Relaxed structures from a DFT study of Sb on Ge's site at the perfect screw dislocation in Ge (Fd-3m)

They can include metastable forms and reference structures, such as a clean host or a free molecule. Learned potentials proposed many of the starting structures, and made any amorphous part.

The defect in the dipole's cell (Ge575Sb, charge +1), relaxed in r2SCAN:
576
Lattice="21.2816 -19.7002 2.0054 20.7081 19.7002 -2.014 0 0 16.0607" pbc="T T T"
Ge 30.169 10.256 -0.999
Ge 27.835 9.485 -0.769
Ge 13.868 6.902 -0.659
Ge 13.872 9.36 -0.724
Ge 25.516 6.195 -0.558
Ge 16.19 10.202 -0.582
Ge 23.174 10.287 -0.565
Ge 25.487 13.591 -0.605
Ge 18.553 6.138 -0.487
Ge 20.867 6.984 -0.476
Ge 20.857 9.443 -0.522
Ge 16.19 12.662 -0.548
Ge 23.167 12.748 -0.514
Ge 18.504 13.506 -0.472
Ge 18.585 3.681 -0.341
Ge 18.481 15.964 -0.337
Ge 20.786 16.821 -0.314
Ge 20.724 19.276 -0.058
Ge 14.19 -0.473 0.05
Ge 16.448 0.38 -0.032
Ge 40.82 0.404 0.001
Ge 5.841 0.472 0.084
Ge 30.059 0.541 0.306
Ge 25.748 -3.665 0.412
Ge 14.115 -2.937 0.375
Ge 5.718 2.92 0.373
Ge 36.079 3.634 0.4
Ge 28.066 -2.82 0.558
Ge 33.774 2.741 0.57
Ge 8.05 3.67 0.629
Ge 11.826 -6.293 0.749
Ge 11.836 -3.874 0.669
Ge 8.048 6.15 0.733
Ge 30.461 -6.973 0.871
Ge 31.334 7 0.91
Ge 10.36 9.419 1.01
Ge 31.353 9.456 0.965
Ge 9.472 -6.983 1.086
Ge 10.362 6.952 1.091
Ge 32.776 -6.172 1.229
Ge 28.984 6.289 1.225
Ge 12.697 10.191 1.236
Ge 32.775 -3.692 1.334
Ge 28.951 3.87 1.33
Ge 26.674 10.293 1.29
Ge 26.674 12.761 1.35
Ge 7.065 -2.774 1.439
Ge 12.754 2.799 1.405
Ge 15.051 6.107 1.399
Ge 17.364 9.399 1.442
Ge 24.348 9.473 1.425
Ge 15.013 13.48 1.444
Ge 22.039 6.168 1.539
Ge 17.371 6.941 1.493
Ge 24.353 7.014 1.461
Ge 19.679 10.243 1.485
Ge 19.671 12.701 1.529
Ge 21.984 13.546 1.519
Ge 4.751 -3.641 1.563
Ge 35.107 -2.943 1.586
Ge 26.683 2.918 1.602
Ge 15.071 3.645 1.551
Ge 10.755 -0.567 1.674
Ge 19.758 2.857 1.703
Ge 22.063 3.709 1.679
Ge 21.953 16.002 1.662
Ge 34.988 -0.492 1.874
Ge 26.624 0.453 1.917
Ge 17.54 -0.452 2.037
Ge 24.368 -0.4 1.997
Ge 2.297 0.439 1.986
Ge 12.972 0.37 1.965
Ge 19.84 0.404 1.983
Ge 37.306 0.375 1.98
Ge 6.976 -0.34 2.115
Ge 20.056 -16.842 2.279
Ge 22.358 -15.983 2.298
Ge 22.233 -3.7 2.304
Ge 17.595 -2.909 2.279
Ge 24.538 -2.846 2.349
Ge 22.326 -13.525 2.434
Ge 19.955 -6.999 2.44
Ge 15.287 -3.752 2.384
Ge 37.264 2.823 2.352
Ge 4.55 3.741 2.388
Ge 17.664 -12.761 2.477
Ge 24.64 -12.684 2.511
Ge 17.65 -10.3 2.53
Ge 24.635 -10.224 2.545
Ge 19.969 -9.459 2.485
Ge 15.302 -6.209 2.525
Ge 22.269 -6.157 2.45
Ge 15.342 -13.599 2.577
Ge 26.954 -6.923 2.621
Ge 10.626 -2.891 2.615
Ge 12.985 -9.49 2.741
Ge 26.952 -9.381 2.686
Ge 12.989 -7.04 2.744
Ge 29.307 -3.656 2.694
Ge 32.538 3.646 2.685
Ge 29.293 -6.129 2.814
Ge 9.203 3.007 2.763
Ge 32.545 6.117 2.814
Ge 30.088 0.593 2.942
Ge 9.105 0.598 3.048
Ge 30.168 10.279 3.029
Ge 33.982 -7.056 3.234
Ge 8.298 -6.127 3.166
Ge 30.186 3.002 3.227
Ge 11.55 6.114 3.171
Ge 8.315 -3.653 3.284
Ge 11.554 3.643 3.316
Ge 27.834 7.027 3.298
Ge 13.865 9.398 3.298
Ge 27.84 9.487 3.279
Ge 31.618 -2.897 3.361
Ge 13.873 6.932 3.364
Ge 16.191 10.211 3.432
Ge 23.171 10.278 3.448
Ge 25.483 13.579 3.398
Ge 18.545 6.13 3.526
Ge 25.515 6.203 3.468
Ge 20.861 6.977 3.535
Ge 20.854 9.436 3.49
Ge 16.184 12.669 3.462
Ge 23.165 12.738 3.498
Ge 18.498 13.514 3.544
Ge 36.286 -3.761 3.588
Ge 3.547 -2.838 3.631
Ge 16.262 2.818 3.618
Ge 25.524 3.746 3.601
Ge 38.592 -2.914 3.691
Ge 23.224 2.892 3.713
Ge 18.573 3.671 3.67
Ge 18.475 15.973 3.68
Ge 20.78 16.825 3.705
Ge 38.541 -0.456 3.929
Ge 27.96 -0.347 3.868
Ge 3.384 -0.394 3.983
Ge 21 -0.422 4.023
Ge 16.309 0.372 3.99
Ge 23.281 0.438 3.993
Ge 33.964 0.369 4.007
Ge 40.842 0.402 3.986
Ge 20.701 19.279 3.983
Ge 13.99 -0.488 4.1
Ge 5.641 0.459 4.065
Ge 23.53 -16.809 4.277
Ge 18.869 -16.025 4.316
Ge 18.762 -3.731 4.304
Ge 21.068 -2.877 4.28
Ge 31.75 -0.573 4.299
Ge 18.79 -6.189 4.441
Ge 25.739 -3.643 4.423
Ge 14.113 -2.936 4.389
Ge 5.718 2.922 4.39
Ge 36.07 3.648 4.423
Ge 18.838 -13.565 4.463
Ge 25.81 -13.502 4.521
Ge 21.154 -12.719 4.452
Ge 21.142 -10.258 4.495
Ge 23.462 -9.417 4.537
Ge 16.475 -7.027 4.519
Ge 23.452 -6.955 4.484
Ge 28.055 -2.782 4.541
Ge 14.165 -12.782 4.63
Ge 16.481 -9.486 4.553
Ge 25.772 -6.11 4.581
Ge 11.78 -3.685 4.646
Ge 33.753 2.797 4.581
Ge 28.131 -12.687 4.695
Ge 14.165 -10.326 4.696
Ge 28.13 -10.23 4.71
Ge 7.995 3.86 4.686
Ge 11.78 -6.163 4.751
Ge 8.003 6.279 4.763
Ge 30.465 -6.988 4.892
Ge 31.351 6.958 4.889
Ge 30.458 -9.449 4.965
Ge 10.365 9.427 5.026
Ge 31.354 9.425 4.966
Ge 9.464 -6.957 5.117
Ge 10.358 6.967 5.1
Ge 32.821 -6.302 5.227
Ge 29.037 6.154 5.249
Ge 32.831 -3.882 5.304
Ge 12.693 10.208 5.282
Ge 26.655 10.319 5.305
Ge 7.075 -2.816 5.421
Ge 29.032 3.675 5.355
Ge 15.05 6.091 5.412
Ge 24.341 9.474 5.443
Ge 26.656 12.775 5.37
Ge 12.765 2.76 5.453
Ge 17.37 6.936 5.509
Ge 24.342 7.015 5.479
Ge 17.363 9.398 5.455
Ge 19.682 10.241 5.498
Ge 19.675 12.702 5.539
Ge 15.017 13.474 5.467
Ge 21.991 13.549 5.531
Ge 4.757 -3.661 5.564
Ge 35.111 -2.947 5.595
Ge 26.701 2.92 5.609
Ge 15.08 3.624 5.571
Ge 22.029 6.172 5.554
Ge 9.074 0.551 5.689
Ge 19.747 2.858 5.715
Ge 22.05 3.714 5.692
Ge 21.964 16.009 5.672
Ge 35.194 -0.484 5.909
Ge 26.824 0.472 5.894
Ge 17.533 -0.456 6.003
Ge 6.859 -0.387 5.979
Ge 24.507 -0.391 6.005
Ge 19.815 0.403 5.972
Ge 37.449 0.373 6
Ge 12.855 0.326 6.129
Ge 2.293 0.436 6.053
Ge 20.054 -16.845 6.28
Ge 22.359 -15.993 6.306
Ge 22.244 -3.689 6.324
Ge 17.586 -2.911 6.285
Ge 37.288 2.818 6.348
Ge 22.331 -13.534 6.446
Ge 15.282 -3.759 6.402
Ge 24.556 -2.838 6.375
Ge 4.547 3.741 6.399
Ge 17.661 -12.752 6.494
Ge 24.645 -12.691 6.525
Ge 17.652 -10.293 6.546
Ge 19.97 -9.452 6.503
Ge 19.96 -6.993 6.459
Ge 15.301 -6.217 6.531
Ge 22.276 -6.149 6.468
Ge 15.343 -13.592 6.597
Ge 24.634 -10.232 6.559
Ge 26.948 -6.953 6.628
Ge 9.204 2.874 6.631
Ge 12.977 -9.492 6.722
Ge 26.959 -9.419 6.693
Ge 12.978 -7.032 6.707
Ge 29.266 -3.666 6.676
Ge 32.499 3.644 6.702
Ge 29.272 -6.136 6.821
Ge 10.627 -3.019 6.779
Ge 32.524 6.119 6.832
Ge 31.712 -0.622 6.934
Ge 30.168 10.258 7.03
Ge 10.726 -0.611 7.064
Ge 8.275 -6.12 7.193
Ge 31.619 -3.032 7.225
Ge 11.53 6.108 7.178
Ge 33.976 -7.035 7.3
Ge 8.276 -3.652 7.334
Ge 11.514 3.635 7.299
Ge 27.829 7.033 7.255
Ge 13.872 9.361 7.306
Ge 27.835 9.484 7.261
Ge 30.191 2.876 7.379
Ge 13.868 6.903 7.372
Ge 16.189 10.203 7.447
Ge 25.486 13.592 7.426
Ge 18.552 6.139 7.544
Ge 25.517 6.196 7.473
Ge 20.856 9.443 7.509
Ge 23.173 10.287 7.466
Ge 16.189 12.663 7.479
Ge 23.166 12.749 7.517
Ge 36.286 -3.772 7.592
Ge 3.569 -2.841 7.637
Ge 16.28 2.826 7.646
Ge 25.525 3.739 7.61
Ge 20.866 6.984 7.555
Ge 18.503 13.505 7.557
Ge 38.587 -2.917 7.716
Ge 23.22 2.892 7.715
Ge 18.584 3.681 7.691
Ge 18.482 15.963 7.691
Ge 20.786 16.82 7.716
Ge 33.846 0.312 7.852
Ge 38.543 -0.463 7.991
Ge 3.524 -0.393 8.005
Ge 20.977 -0.422 8.011
Ge 27.845 -0.391 8.026
Ge 16.447 0.38 7.999
Ge 23.278 0.435 7.957
Ge 40.823 0.403 8.028
Ge 20.724 19.275 7.971
Ge 14.19 -0.473 8.081
Ge 5.841 0.472 8.114
Ge 23.523 -16.806 8.299
Ge 18.882 -16.019 8.323
Ge 18.754 -3.725 8.315
Ge 21.06 -2.876 8.291
Ge 30.063 0.547 8.305
Ge 25.747 -3.666 8.441
Ge 14.115 -2.937 8.405
Ge 5.718 2.92 8.403
Ge 36.085 3.633 8.412
Ge 18.846 -13.562 8.47
Ge 25.813 -13.501 8.545
Ge 21.159 -12.718 8.461
Ge 21.145 -10.26 8.507
Ge 16.466 -7.027 8.536
Ge 23.45 -6.961 8.5
Ge 18.781 -6.185 8.455
Ge 33.778 2.747 8.514
Ge 14.148 -12.77 8.642
Ge 16.474 -9.486 8.569
Ge 23.462 -9.42 8.55
Ge 25.771 -6.128 8.593
Ge 28.065 -2.82 8.585
Ge 14.147 -10.302 8.707
Ge 11.836 -3.873 8.7
Ge 8.051 3.67 8.66
Ge 28.125 -12.666 8.763
Ge 28.126 -10.213 8.755
Ge 11.826 -6.293 8.779
Ge 8.048 6.149 8.763
Ge 30.46 -6.975 8.9
Ge 31.342 6.982 8.906
Ge 30.463 -9.442 8.981
Ge 10.36 9.418 9.041
Ge 31.356 9.442 8.984
Ge 9.471 -6.982 9.117
Ge 10.362 6.951 9.122
Ge 28.991 6.282 9.249
Ge 32.775 -6.176 9.258
Ge 28.967 3.861 9.318
Ge 12.697 10.19 9.267
Ge 26.674 10.292 9.32
Ge 32.772 -3.696 9.358
Ge 12.753 2.799 9.436
Ge 15.051 6.107 9.429
Ge 26.674 12.76 9.38
Ge 7.064 -2.773 9.471
Ge 17.37 6.942 9.524
Ge 24.353 7.014 9.491
Ge 17.363 9.401 9.473
Ge 24.348 9.473 9.456
Ge 19.679 10.243 9.516
Ge 15.014 13.475 9.475
Ge 21.983 13.546 9.55
Ge 4.751 -3.64 9.594
Ge 35.113 -2.969 9.606
Ge 26.693 2.918 9.619
Ge 15.071 3.646 9.582
Ge 22.039 6.168 9.57
Ge 19.67 12.701 9.56
Ge 10.755 -0.567 9.705
Ge 19.758 2.857 9.734
Ge 22.063 3.709 9.71
Ge 21.952 16.003 9.693
Ge 35.012 -0.522 9.851
Ge 26.628 0.454 9.942
Ge 24.371 -0.4 10.026
Ge 2.297 0.439 10.016
Ge 12.972 0.371 9.995
Ge 19.84 0.404 10.014
Ge 37.32 0.363 10.005
Ge 17.54 -0.453 10.068
Ge 6.976 -0.339 10.146
Ge 20.056 -16.842 10.293
Ge 22.358 -15.983 10.323
Ge 22.233 -3.699 10.334
Ge 17.594 -2.909 10.309
Ge 37.294 2.815 10.342
Ge 15.287 -3.753 10.414
Ge 24.539 -2.846 10.378
Ge 4.549 3.741 10.417
Ge 22.326 -13.525 10.462
Ge 17.664 -12.76 10.503
Ge 24.64 -12.685 10.54
Ge 19.969 -9.458 10.514
Ge 19.954 -6.999 10.47
Ge 22.269 -6.156 10.48
Ge 15.343 -13.6 10.592
Ge 17.65 -10.299 10.558
Ge 24.634 -10.225 10.575
Ge 15.301 -6.21 10.554
Ge 10.625 -2.892 10.646
Ge 32.479 3.673 10.58
Ge 26.951 -9.383 10.716
Ge 26.952 -6.926 10.651
Ge 29.299 -3.665 10.721
Ge 12.985 -9.492 10.766
Ge 12.989 -7.042 10.773
Ge 29.29 -6.136 10.844
Ge 9.203 3.007 10.794
Ge 32.545 6.137 10.833
Ge 30.092 0.586 10.943
Ge 9.105 0.598 11.079
Ge 30.171 10.271 11.05
Ge 8.298 -6.127 11.196
Ge 30.163 2.993 11.241
Ge 11.55 6.114 11.201
Ge 33.981 -7.056 11.265
Ge 8.315 -3.653 11.315
Ge 11.554 3.643 11.346
Ge 27.838 7.023 11.32
Ge 13.865 9.398 11.329
Ge 27.842 9.483 11.307
Ge 31.609 -2.918 11.39
Ge 13.873 6.932 11.395
Ge 25.483 13.578 11.428
Ge 25.518 6.202 11.496
Ge 20.853 9.436 11.521
Ge 16.19 10.212 11.464
Ge 23.171 10.278 11.479
Ge 16.183 12.67 11.496
Ge 23.165 12.738 11.528
Ge 36.288 -3.767 11.618
Ge 16.263 2.818 11.649
Ge 25.534 3.744 11.623
Ge 18.545 6.131 11.556
Ge 20.861 6.977 11.565
Ge 18.497 13.513 11.575
Ge 38.594 -2.919 11.722
Ge 3.547 -2.838 11.662
Ge 23.231 2.892 11.741
Ge 18.574 3.671 11.701
Ge 18.474 15.973 11.714
Ge 20.779 16.825 11.737
Ge 27.964 -0.348 11.893
Ge 38.546 -0.462 11.96
Ge 3.382 -0.394 12.014
Ge 33.975 0.193 12.013
Ge 16.309 0.372 12.02
Ge 23.285 0.438 12.022
Ge 40.846 0.4 12.016
Ge 20.7 19.279 12.017
Ge 13.99 -0.489 12.13
Ge 21.002 -0.421 12.053
Ge 5.64 0.459 12.097
Ge 23.528 -16.808 12.305
Ge 18.891 -16.022 12.338
Ge 18.763 -3.73 12.334
Ge 21.069 -2.876 12.31
Ge 31.712 -0.598 12.337
Ge 14.113 -2.937 12.419
Ge 5.716 2.922 12.421
Ge 36.216 3.697 12.44
Ge 18.842 -13.562 12.487
Ge 21.159 -12.717 12.481
Ge 21.144 -10.256 12.524
Ge 16.476 -7.026 12.549
Ge 23.453 -6.954 12.514
Ge 18.791 -6.188 12.471
Ge 25.739 -3.643 12.453
Ge 25.81 -13.503 12.551
Ge 14.171 -12.78 12.646
Ge 16.483 -9.485 12.582
Ge 23.463 -9.416 12.567
Ge 25.773 -6.11 12.611
Ge 28.057 -2.782 12.57
Ge 28.131 -12.688 12.726
Ge 14.165 -10.323 12.723
Ge 28.13 -10.231 12.74
Ge 11.78 -3.686 12.676
Sb 33.735 2.788 12.666
Ge 7.994 3.859 12.716
Ge 11.781 -6.165 12.78
Ge 8.003 6.279 12.794
Ge 30.465 -6.99 12.923
Ge 31.343 6.96 12.914
Ge 30.458 -9.45 12.996
Ge 31.355 9.428 12.993
Ge 9.466 -6.963 13.144
Ge 10.357 6.966 13.131
Ge 10.365 9.427 13.058
Ge 32.821 -6.305 13.26
Ge 32.829 -3.886 13.34
Ge 29.032 6.156 13.28
Ge 12.694 10.208 13.313
Ge 26.656 10.317 13.333
Ge 29.032 3.678 13.384
Ge 15.05 6.091 13.442
Ge 26.657 12.773 13.399
Ge 7.075 -2.816 13.451
Ge 12.765 2.76 13.483
Ge 17.37 6.936 13.54
Ge 24.344 7.013 13.507
Ge 17.363 9.398 13.486
Ge 24.342 9.473 13.472
Ge 19.682 10.241 13.529
Ge 15.017 13.474 13.503
Ge 4.757 -3.662 13.594
Ge 35.116 -2.968 13.634
Ge 26.701 2.916 13.636
Ge 15.08 3.623 13.601
Ge 22.031 6.172 13.584
Ge 19.675 12.702 13.57
Ge 21.991 13.549 13.561
Ge 9.073 0.55 13.719
Ge 19.75 2.858 13.744
Ge 22.055 3.714 13.721
Ge 21.963 16.009 13.703
Ge 26.831 0.469 13.924
Ge 17.534 -0.456 14.033
Ge 35.204 -0.508 13.976
Ge 6.858 -0.388 14.01
Ge 24.51 -0.391 14.034
Ge 19.817 0.403 14.001
Ge 37.455 0.369 14.03
Ge 2.292 0.436 14.085
Ge 12.855 0.326 14.159
Ge 20.058 -16.846 14.312
Ge 22.362 -15.993 14.336
Ge 17.586 -2.91 14.315
Ge 15.282 -3.759 14.433
Ge 22.246 -3.687 14.354
Ge 24.558 -2.836 14.405
Ge 37.31 2.811 14.411
Ge 4.546 3.741 14.43
Ge 22.332 -13.533 14.477
Ge 17.68 -12.739 14.524
Ge 19.977 -9.446 14.533
Ge 19.963 -6.989 14.49
Ge 22.279 -6.146 14.498
Ge 15.354 -13.552 14.625
Ge 24.646 -12.69 14.556
Ge 17.659 -10.281 14.577
Ge 24.635 -10.232 14.589
Ge 15.301 -6.216 14.561
Ge 26.96 -9.418 14.724
Ge 12.979 -7.032 14.737
Ge 26.949 -6.952 14.659
Ge 29.267 -3.664 14.708
Ge 9.204 2.874 14.661
Ge 12.979 -9.492 14.751
Ge 10.627 -3.02 14.809
Ge 29.273 -6.135 14.852
Ge 32.408 3.732 14.942
Ge 32.514 6.188 14.886
Ge 31.709 -0.617 14.98
Ge 10.726 -0.611 15.094
Ge 8.277 -6.124 15.221
Ge 11.53 6.108 15.209
Ge 33.976 -7.035 15.334
Ge 31.62 -3.03 15.261
Ge 11.513 3.635 15.329
Ge 27.826 7.034 15.288
Ge 8.277 -3.655 15.363
Ge 30.124 2.872 15.447
Ge 36.285 -3.771 15.641
Ge 25.53 3.738 15.643
Ge 38.586 -2.914 15.749
Ge 3.568 -2.841 15.667
Ge 16.281 2.826 15.675
Ge 23.223 2.892 15.746
Ge 33.841 0.315 15.903
Ge 38.538 -0.46 16.033
Ge 3.523 -0.393 16.036
Ge 20.978 -0.421 16.041
Ge 23.279 0.435 15.987
Ge 27.843 -0.392 16.063
Ge 23.521 -16.806 16.332
Ge 18.755 -3.724 16.346
Ge 21.061 -2.875 16.321
Ge 18.899 -16.019 16.363
Ge 18.848 -13.561 16.505
Ge 21.161 -12.717 16.493
Ge 21.147 -10.259 16.539
Ge 23.452 -6.96 16.53
Ge 18.783 -6.183 16.485
Ge 25.813 -13.501 16.576
Ge 16.478 -9.483 16.601
Ge 23.464 -9.419 16.581
Ge 16.467 -7.024 16.567
Ge 25.772 -6.126 16.624
Ge 14.158 -12.762 16.686
Ge 14.149 -10.293 16.739
Ge 28.126 -12.665 16.793
Ge 28.127 -10.212 16.786
Ge 30.463 -9.44 17.012
